Relaxed surfaces of CaZrO3 (R-3)

Miller indices refer to the conventional cell with roughly a = 5.6 Å, c = 15.3 Å. A slab's termination, or an adsorbate's site, needn't be the most stable one. Unless it was free, the lattice is the bulk crystal's, which may come from another functional.

A (0001) slab with F added as an adsorbate (4 Ca, 1 F, 12 O and 4 Zr atoms, net moment 1 μB), relaxed in r2SCAN with the first 11 atoms held:
21
Lattice="5.5796 0 0 -2.7898 4.832 0 0 0 24.3018" pbc="T T F"
Ca 0 0 6.611
O 2.093 0.052 7.189
O 4.488 1.786 7.189
O 1.789 2.994 7.189
Zr 0 3.221 8.138
Zr 2.79 1.611 8.497
O 0.977 1.847 9.499
O -1.678 3.062 9.499
O 0.701 4.754 9.499
Ca 0 0 10.492
Ca 0 3.221 11.31
O 4.561 1.343 12.2
O 2.114 3.353 12.185
O 1.599 0.08 12.361
Zr 2.747 1.613 13.107
Zr 2.669 4.772 13.742
O 0.609 1.934 13.996
O 3.62 0.194 14.47
O 3.234 2.976 14.553
Ca -0.371 3.446 15.39
F 0.947 0.333 15.697

A (0001) slab with F added as an adsorbate (4 Ca, 1 F, 12 O and 4 Zr atoms, net moment 1 μB), relaxed in r2SCAN with the first 11 atoms held:
21
Lattice="5.5796 0 0 -2.7898 4.832 0 0 0 24.3018" pbc="T T F"
Ca 0 0 6.611
O 2.093 0.052 7.189
O 4.488 1.786 7.189
O 1.789 2.994 7.189
Zr 0 3.221 8.138
Zr 2.79 1.611 8.497
O 0.977 1.847 9.499
O -1.678 3.062 9.499
O 0.701 4.754 9.499
Ca 0 0 10.492
Ca 0 3.221 11.31
O 4.599 1.329 12.198
O 2.099 3.343 12.224
O 1.615 0.112 12.343
Zr 2.818 1.611 13.103
Zr 2.733 4.787 13.747
O 0.77 1.906 14.154
O 3.668 0.201 14.484
O 3.398 3.013 14.489
Ca -0.297 3.476 15.454
F 0.935 0.321 15.788

A (0001) slab with F added as an adsorbate (4 Ca, 1 F, 12 O and 4 Zr atoms, net moment 1 μB), relaxed in r2SCAN with the first 11 atoms held:
21
Lattice="5.5796 0 0 -2.7898 4.832 0 0 0 24.3018" pbc="T T F"
Ca 0 0 6.611
O 2.093 0.052 7.189
O 4.488 1.786 7.189
O 1.789 2.994 7.189
Zr 0 3.221 8.138
Zr 2.79 1.611 8.497
O 0.977 1.847 9.499
O -1.678 3.062 9.499
O 0.701 4.754 9.499
Ca 0 0 10.492
Ca 0 3.221 11.31
O 1.659 0.186 12.25
O 2.146 3.301 12.225
O 4.612 1.315 12.292
Zr 2.798 1.67 13.221
Zr -2.671 4.814 13.669
O 0.877 4.763 14.321
O 3.624 3.114 14.511
O 1.117 1.463 14.562
Ca 0.042 3.117 15.612
F 1.318 4.658 16.475

A (0001) slab (4 Ca, 12 O and 4 Zr atoms), relaxed in r2SCAN with the first 11 atoms held:
20
Lattice="5.5796 0 0 -2.7898 4.832 0 0 0 24.3018" pbc="T T F"
Ca 0 0 6.611
O 2.093 0.052 7.189
O 4.488 1.786 7.189
O 1.789 2.994 7.189
Zr 0 3.221 8.138
Zr 2.79 1.611 8.497
O 0.977 1.847 9.499
O -1.678 3.062 9.499
O 0.701 4.754 9.499
Ca 0 0 10.492
Ca 0 3.221 11.31
O 1.676 0.161 12.303
O 4.6 1.376 12.301
O 2.087 3.302 12.302
Zr 2.788 1.612 13.305
Zr 5.577 0.002 13.663
O 3.788 0.232 14.613
O 1.088 1.439 14.612
O 3.484 3.173 14.615
Ca -0.003 3.224 15.191
